Relaxed surfaces of SnTe2 (I4/mcm)

Miller indices refer to the conventional cell with roughly a = 6.8 Å, c = 7.9 Å. A slab's termination, or an adsorbate's site, needn't be the most stable one. Unless it was free, the lattice is the bulk crystal's, which may come from another functional.

A (213) slab (12 Sn and 24 Te atoms), relaxed in r2SCAN+rVV10 with the first 12 atoms held:
36
Lattice="6.2785 0 0 -2.445 15.0329 0 0 0 25.2703" pbc="T T F"
Sn 0.166 11.165 11.136
Te 3.305 10.127 11.352
Te -1.885 13.744 11.488
Te 2.217 3.783 11.784
Te 3.305 7.4 11.92
Sn 0.166 6.362 12.136
Sn 0.166 1.559 13.135
Te 3.305 0.521 13.351
Te 4.393 4.137 13.486
Te -0.228 9.21 13.783
Te 0.86 12.827 13.918
Sn 3.999 11.788 14.134
Sn 4.35 1.116 6.944
Te 2.103 2.876 7.162
Te -0.612 14.503 7.306
Te 4.629 7.971 7.938
Te -0.396 11.722 7.987
Sn 3.155 10.639 8.383
Sn 3.007 5.773 9.309
Te -0.589 4.516 9.447
Sn 1.794 1.295 9.603
Te 0.515 8.209 9.618
Te 5.035 1.805 9.807
Te 2.193 13.346 9.909
Te 1.973 9.608 15.362
Te 1.575 6.115 15.463
Sn 4.817 6.625 15.668
Te 3.651 14.745 15.652
Te 0.921 3.404 15.823
Sn 3.604 2.147 15.961
Sn 1.01 12.314 16.887
Te -1.717 11.231 17.283
Te -0.463 14.982 17.332
Te 4.777 8.451 17.964
Te 4.507 5.045 18.108
Sn 2.26 6.804 18.326

A (211) slab (10 Sn and 20 Te atoms), relaxed in r2SCAN+rVV10 with the first 10 atoms held:
30
Lattice="6.2785 0 0 1.0566 10.4127 0 0 0 27.2619" pbc="T T F"
Te 5.45 4.051 11.156
Sn 3.668 8.674 11.467
Sn 1.223 5.973 12.91
Te 4.662 0.183 13.221
Te 1.917 2.773 13.417
Te 4.362 6.473 13.845
Te 1.617 9.063 14.04
Sn 5.056 3.273 14.352
Sn 2.611 0.572 15.795
Te 0.829 5.195 16.106
Te 4.247 3.008 7.315
Te 0.791 0.556 7.447
Sn 4.122 5.997 7.57
Te 6.9 6.793 8.123
Te 3.982 9.435 8.327
Sn 1.577 3.269 8.575
Sn 4.888 1.04 9.558
Te 3.313 5.571 10.355
Te 6.785 8.17 10.521
Te 1.871 1.42 11.002
Te 4.408 7.826 16.259
Te 5.772 1.076 16.741
Te 2.966 3.675 16.907
Sn 1.391 8.206 17.704
Sn 4.702 5.977 18.687
Te 3.353 10.223 18.935
Te 5.657 2.452 19.138
Sn 2.157 3.249 19.692
Te 5.488 8.69 19.815
Te 2.032 6.237 19.946

A (321) slab (12 Sn and 24 Te atoms), relaxed in r2SCAN+rVV10 with the first 12 atoms held:
36
Lattice="6.2785 0 0 -0.3319 16.0745 0 0 0 24.5581" pbc="T T F"
Sn 1.223 2.955 10.877
Te 0.528 6.194 10.953
Te 1.885 10.362 11.079
Te 4.062 8.707 11.61
Te 5.418 12.875 11.737
Sn 5.056 0.04 11.812
Sn 2.279 13.199 12.746
Te 1.917 0.363 12.822
Te 3.274 4.531 12.948
Te 5.45 2.876 13.479
Te 0.528 7.044 13.605
Sn -0.166 10.283 13.681
Te 5.557 6.083 7.261
Te 4.502 1.766 7.486
Te 3.077 8.586 7.547
Sn 4.256 14.763 7.741
Te 1.341 4.361 7.895
Sn 2.565 11.334 8.42
Te 0.526 0.292 8.697
Sn 5.771 8.663 8.975
Te 5.428 12.041 9.064
Sn 3.291 6.08 9.329
Te 4.106 2.903 9.968
Te 2.389 14.668 9.961
Te 3.229 10.335 14.59
Te 4.614 14.645 14.597
Sn 4.044 7.158 15.229
Te 1.907 1.198 15.494
Sn 1.564 4.575 15.584
Te 0.53 12.947 15.861
Sn 4.771 1.904 16.138
Te 5.994 8.877 16.663
Sn 2.747 14.55 16.818
Te 4.258 4.652 17.011
Te 2.833 11.472 17.072
Te 1.778 7.155 17.298

A (201) slab (14 Sn and 28 Te atoms), relaxed in r2SCAN+rVV10 with the first 18 atoms held:
42
Lattice="6.9381 0 0 0 17.1392 0 0 0 24.0112" pbc="T T F"
Te 2.484 4.755 10.312
Te 0.985 13.325 10.312
Sn 0 2.565 10.42
Sn 3.469 11.135 10.42
Te 2.484 0.375 10.527
Te 0.985 8.945 10.527
Te 4.454 8.338 11.898
Te 5.953 16.908 11.898
Sn 0 6.148 12.006
Sn 3.469 14.718 12.006
Te 4.454 3.958 12.113
Te 5.953 12.528 12.113
Te 0.985 3.351 13.484
Te 2.484 11.921 13.484
Sn 3.469 1.161 13.592
Sn 0 9.731 13.592
Te 2.484 7.541 13.699
Te 0.985 16.11 13.699
Te 0.908 6.098 7.183
Te 2.561 14.667 7.183
Te 0.632 1.914 7.396
Te 2.837 10.484 7.396
Sn 3.017 3.575 7.606
Sn 0.452 12.144 7.606
Sn 2.917 7.751 8.657
Sn 0.552 16.321 8.657
Te 4.519 1.216 8.823
Te 5.888 9.786 8.823
Te 5.954 5.412 9.044
Te 4.453 13.982 9.044
Te 5.954 6.884 14.968
Te 4.453 15.453 14.968
Te 5.888 2.51 15.188
Te 4.519 11.08 15.188
Sn 2.917 4.545 15.354
Sn 0.552 13.115 15.354
Sn 0.452 0.152 16.406
Sn 3.017 8.721 16.406
Te 2.837 1.812 16.615
Te 0.632 10.382 16.615
Te 0.908 6.198 16.828
Te 2.561 14.768 16.828

A (213) slab (12 Sn and 24 Te atoms), relaxed in r2SCAN+rVV10 with the first 14 atoms held:
36
Lattice="6.2785 0 0 -2.445 15.0329 0 0 0 25.9729" pbc="T T F"
Te 4.393 4.137 10.84
Te -0.228 9.21 11.136
Te 0.86 12.827 11.272
Sn 3.999 11.788 11.488
Sn 3.999 6.985 12.487
Te 0.86 5.947 12.703
Te 1.948 9.564 12.838
Te 3.605 14.637 13.135
Te 0.86 3.22 13.27
Sn 3.999 2.182 13.486
Sn 1.554 12.412 14.485
Te -1.585 11.374 14.701
Te -0.497 14.991 14.836
Te 3.605 5.03 15.133
Te 2.226 13.304 7.21
Te 5.755 2.303 7.307
Sn 3.261 0.913 7.549
Sn 0.58 11.28 8.689
Te 3.305 10.09 8.834
Te -1.923 13.678 8.911
Te 2.186 3.74 9.165
Te 3.285 7.384 9.416
Sn 0.509 6.17 9.734
Sn -0.044 1.533 10.011
Te 3.196 0.498 10.559
Te 4.802 8.669 15.414
Sn 1.764 7.635 15.962
Sn 1.211 2.998 16.239
Te 4.714 1.784 16.557
Te -0.466 5.427 16.808
Te 1.198 10.522 17.062
Te 2.249 14.111 17.139
Sn -1.305 12.92 17.284
Sn 4.738 8.255 18.424
Te 2.244 6.865 18.666
Te 3.328 10.897 18.763

A (323) slab (14 Sn and 28 Te atoms), relaxed in r2SCAN+rVV10 with the first 18 atoms held:
42
Lattice="10.4662 0 0 0.6338 11.6315 0 0 0 24.3501" pbc="T T F"
Sn 6.066 4.468 10.239
Te 9.18 3.336 10.301
Te 6.88 9.362 10.406
Te 8.186 6.941 10.846
Sn 8.366 0.204 11.013
Te 5.252 1.336 10.951
Sn 0.833 7.572 11.788
Te 3.946 6.44 11.85
Te 1.013 0.834 11.955
Te 2.952 10.045 12.395
Te 10.485 4.44 12.5
Sn 3.133 3.308 12.562
Sn 6.066 10.676 13.337
Te 9.18 9.544 13.399
Te 6.246 3.938 13.504
Te 7.552 1.518 13.944
Te 5.252 7.544 14.049
Sn 8.366 6.412 14.112
Te 9.685 8.8 7.296
Sn 7.003 10.043 7.486
Te 6.726 3.159 7.576
Te 5.775 6.439 7.677
Te 8.1 0.763 7.861
Sn 8.725 5.992 8.078
Te 3.902 0.167 8.861
Sn 1.164 1.391 9.031
Te 1.618 6.22 9
Te 2.932 3.804 9.217
Sn 4.103 8.149 9.345
Te 0.585 9.788 9.484
Te 3.38 1.092 14.866
Sn 10.328 2.731 15.006
Te 1.034 7.076 15.133
Sn 2.801 9.488 15.319
Te 2.348 4.66 15.35
Te 10.53 10.712 15.489
Sn 5.706 4.888 16.272
Te 6.332 10.116 16.489
Te 8.657 4.441 16.673
Te 7.705 7.72 16.774
Sn 7.429 0.837 16.864
Te 4.747 2.08 17.054

A (111) slab (24 Sn and 48 Te atoms), relaxed in r2SCAN+rVV10 with the first 28 atoms held:
72
Lattice="10.4662 0 0 1.2676 17.3344 0 0 0 26.7547" pbc="T T F"
Te 4.22 3.44 11.298
Te 2.914 5.9 11.298
Te 10.087 12.107 11.298
Te 8.781 14.567 11.298
Te 7.154 6.573 12.197
Te 2.554 15.24 12.197
Sn 2.101 1.115 12.338
Sn 10.267 5.448 12.338
Sn 7.967 9.782 12.338
Sn 5.668 14.115 12.338
Te 11.081 8.657 12.479
Te 6.482 17.324 12.479
Te 9.453 0.663 13.377
Te 8.148 3.123 13.377
Te 4.854 9.33 13.377
Te 3.548 11.79 13.377
Te 1.92 3.796 14.276
Te 7.787 12.463 14.276
Sn 5.034 2.671 14.417
Sn 2.734 7.005 14.417
Sn 10.901 11.338 14.417
Sn 8.601 15.672 14.417
Te 5.848 5.88 14.558
Te 1.249 14.547 14.558
Te 2.914 0.346 15.456
Te 10.087 6.553 15.456
Te 8.781 9.013 15.456
Te 5.488 15.22 15.456
Te 8.889 0.333 7.018
Te 7.466 2.698 7.104
Te 5.347 5.46 7.958
Te 1.371 3.501 8.09
Te 7.261 12.127 8.124
Te 11.218 14.335 8.069
Sn 4.465 2.596 8.383
Sn 2.495 6.23 8.405
Sn 8.284 15.073 8.422
Sn 9.949 10.985 8.529
Te 2.391 0.046 9.292
Te 9.621 6.308 9.304
Te 8.196 8.68 9.277
Te 4.825 14.888 9.355
Sn 7.458 4.128 9.737
Sn 11.129 16.92 9.668
Te 6.474 0.743 10.131
Te 1.968 9.325 10.148
Sn 2.423 12.972 10.173
Te 10.527 2.821 10.429
Te 5.902 11.482 10.459
Sn 4.838 8.318 10.575
Sn 8.163 4.135 16.18
Te 7.1 0.971 16.296
Te 2.474 9.632 16.325
Te 0.568 3.128 16.606
Te 6.527 11.71 16.623
Sn 1.38 16.815 16.582
Sn 5.544 8.325 17.018
Sn 3.14 12.867 17.086
Te 9.444 14.899 17.399
Te 4.805 3.773 17.478
Te 3.38 6.145 17.451
Te 10.611 12.407 17.462
Sn 3.052 1.468 18.225
Sn 5.985 14.714 18.333
Sn 10.507 6.223 18.35
Sn 8.536 9.857 18.371
Te 5.741 0.326 18.631
Te 1.165 8.952 18.664
Te 3.051 15.453 18.686
Te 7.654 6.993 18.797
Te 5.536 9.755 19.65
Te 4.112 12.12 19.737

A (314) slab (16 Sn and 32 Te atoms), relaxed in r2SCAN+rVV10 with the first 18 atoms held:
48
Lattice="6.2785 0 0 1.3885 20.5569 0 0 0 25.7534" pbc="T T F"
Te 4.694 19.165 11.307
Te 3.605 15.553 11.524
Sn 3.999 7.875 11.623
Sn 1.554 18.153 11.623
Te 1.948 10.475 11.722
Te 0.86 6.863 11.939
Te 0.86 4.204 12.768
Te 6.05 0.591 12.985
Sn 3.999 3.192 13.084
Sn 1.554 13.47 13.084
Te 5.782 16.071 13.183
Te 4.694 12.458 13.4
Te 4.694 9.799 14.23
Te 3.605 6.186 14.446
Sn 1.554 8.787 14.545
Sn 5.388 19.065 14.545
Te 1.948 1.109 14.644
Te 2.249 18.053 14.861
Sn 5.73 12.449 6.959
Te 5.814 19.136 6.983
Te 3.565 14.338 7.092
Sn 2.399 0.685 7.412
Te 3.19 10.833 7.421
Te 3.479 8.196 8.411
Te 2.227 4.339 8.67
Te 1.61 19.708 8.715
Sn 4.283 16.919 8.798
Sn 0.694 7.128 8.927
Te 7.044 16.007 9.056
Sn 3.198 12.761 9.635
Te 6.477 13.353 9.723
Te 3.173 1.156 10.172
Te 4.395 5.031 10.235
Te 6.034 9.845 10.172
Sn 0.404 2.534 10.332
Te 2.125 15.394 15.611
Te 1.171 11.76 15.807
Sn 4.909 14.418 15.855
Te 5.845 6.858 15.987
Te 4.636 2.952 16.17
Sn 2.02 4.484 16.393
Te 4.47 0.205 17.061
Sn 4.851 9.681 17.217
Te 5.336 17.534 17.324
Te 3.322 12.303 17.44
Sn 3.193 19.402 17.489
Te 2.17 8.479 17.763
Te 3.029 6.018 18.61
